Relaxed structures: In0.125Al0.6875Ga0.1875As/In0.25Ga0.75As0.0625P0.9375 on In0.3125Al0.6875P(001)

Each layer is strained to the substrate's lattice, and an alloy is one quasirandom cell.

Bulk In0.125Al0.6875Ga0.1875As, strained in its (001) plane (11 Al, 16 As, 3 Ga and 2 In atoms), relaxed in r2SCAN+rVV10:
32
Lattice="7.9125 0 0 0 7.9125 0 0 0 11.6576" pbc="T T T"
In 3.979 3.968 0.705
Al 7.893 3.972 0.706
Al 3.972 7.897 0.703
Al 7.895 7.898 0.705
As 1.98 7.818 2.097
As 5.931 0 2.186
As 1.884 4.048 2.186
As 6.034 3.952 2.276
In 1.967 1.956 3.67
Al 5.947 1.96 3.671
Al 5.947 5.949 3.662
Ga 1.966 5.953 3.667
As 3.958 5.941 5.101
As 7.909 5.949 5.119
As 4.049 1.974 5.191
As 7.816 1.971 5.211
Ga 3.967 3.977 6.581
Al 7.902 3.979 6.577
Al 3.967 7.895 6.585
Al 7.902 7.896 6.58
As 1.966 0.004 7.996
As 1.974 3.955 8.015
As 5.941 3.967 8.032
As 5.947 7.9 8.012
Al 5.952 1.964 9.448
Ga 1.959 5.947 9.445
Al 5.949 5.946 9.442
Al 1.962 1.966 9.453
As 3.959 1.88 10.841
As 3.968 6.029 10.82
As -0.001 1.981 10.93
As 7.894 5.933 10.906

Bulk In0.25Ga0.75As0.0625P0.9375, strained in its (001) plane (1 As, 12 Ga, 4 In and 15 P atoms), relaxed in r2SCAN+rVV10:
32
Lattice="7.9125 0 0 0 7.9125 0 0 0 11.055" pbc="T T T"
Ga 3.969 3.97 0.724
In 7.898 3.978 0.713
In 0.032 7.89 0.674
Ga 3.938 7.894 0.694
P 2.083 3.957 2.133
P 2.073 0 2.159
P 5.83 3.968 2.156
As 5.853 7.902 2.183
Ga 2.03 1.997 3.483
Ga 5.889 2.039 3.521
Ga 2.033 5.916 3.478
Ga 5.892 5.876 3.517
P 0 5.837 4.743
P 0.009 2.079 4.769
P 3.951 1.984 4.897
P 3.967 5.928 4.872
Ga 3.962 3.973 6.207
Ga 7.901 3.975 6.193
Ga 3.972 7.896 6.204
In 7.89 7.899 6.196
P 1.987 4.048 7.49
P 5.914 3.957 7.573
P 2.083 7.817 7.574
P 5.822 0.003 7.658
In 2.028 2.002 8.946
Ga 2.03 5.907 8.936
Ga 5.871 1.996 8.96
Ga 5.884 5.919 8.952
P 0.009 5.923 10.172
P 7.813 1.988 10.259
P 3.95 5.911 10.378
P 4.038 1.994 10.465

A superlattice of the two layers (16 Al, 26 As, 22 Ga, 10 In and 22 P atoms), relaxed in r2SCAN:
96
Lattice="7.9125 0 0 0 7.9125 0 0 0 34.0742" pbc="T T T"
Al 7.908 3.969 0.703
Al 3.977 7.898 0.741
Al 7.899 7.898 0.704
In 3.968 3.965 0.775
As 1.973 7.818 2.109
As 5.946 0.002 2.196
As 1.863 4.046 2.22
As 6.056 3.952 2.284
In 1.961 1.948 3.683
Al 5.956 1.961 3.675
Ga 1.959 5.958 3.68
Al 5.954 5.95 3.664
As 3.961 5.942 5.097
As 7.906 5.952 5.125
As 4.053 1.974 5.186
As 7.813 1.97 5.218
Ga 3.968 3.977 6.574
Al 7.902 3.98 6.571
Al 3.968 7.895 6.579
Al 7.9 7.897 6.577
As 1.963 0.006 7.983
As 1.971 3.955 8.002
As 5.943 3.967 8.019
As 5.948 7.901 8
Al 1.953 1.967 9.435
Al 5.957 1.964 9.427
Ga 1.951 5.947 9.427
Al 5.954 5.946 9.421
As 3.958 1.879 10.797
As 3.967 6.03 10.777
As 7.908 1.983 10.919
As 7.889 5.933 10.896
In 3.985 3.967 12.305
Al 3.97 7.897 12.305
Al 7.89 7.899 12.349
Al 7.884 3.972 12.357
As 1.998 7.821 13.71
As 5.904 0 13.803
As 1.906 4.05 13.794
As 6.005 3.952 13.911
Al 5.899 1.949 15.294
In 2.009 1.961 15.274
Ga 2.009 5.952 15.271
Al 5.909 5.96 15.285
As 0.009 5.953 16.625
As 7.818 1.965 16.719
As 3.952 5.941 16.782
As 4.038 1.973 16.872
Ga 3.963 3.975 18.269
In 7.906 3.983 18.291
In 0.042 7.89 18.304
Ga 3.926 7.896 18.28
P 2.091 3.96 19.702
P 5.822 3.969 19.714
P 2.084 0 19.761
As 5.841 7.903 19.768
Ga 2.034 2.005 21.061
Ga 5.884 2.045 21.092
Ga 2.037 5.911 21.06
Ga 5.885 5.871 21.088
P 0.007 2.081 22.337
P 7.909 5.836 22.312
P 3.968 5.926 22.447
P 3.952 1.987 22.471
Ga 3.962 3.972 23.772
Ga 7.9 3.975 23.758
Ga 3.972 7.896 23.772
In 7.888 7.9 23.766
P 1.989 4.047 25.047
P 5.911 3.957 25.131
P 2.085 7.816 25.143
P 5.819 0.003 25.228
In 2.034 2.009 26.506
Ga 5.866 2.004 26.52
Ga 2.035 5.898 26.496
Ga 5.88 5.911 26.511
P 0.01 5.906 27.714
P 7.814 2.005 27.803
P 3.951 5.9 27.946
P 4.039 2.007 28.034
In 0.034 7.889 29.233
In 7.9 3.979 29.331
Ga 3.939 7.894 29.292
Ga 3.973 3.971 29.376
P 2.056 7.911 30.722
As 5.875 7.897 30.745
P 2.066 3.957 30.777
P 5.853 3.966 30.805
Ga 2.004 1.958 32.081
Ga 5.923 1.997 32.122
Ga 5.923 5.91 32.124
Ga 2.004 5.952 32.08
P 3.954 1.889 33.432
P 0.015 1.978 33.443
P 0.003 5.932 33.422
P 3.964 6.02 33.414
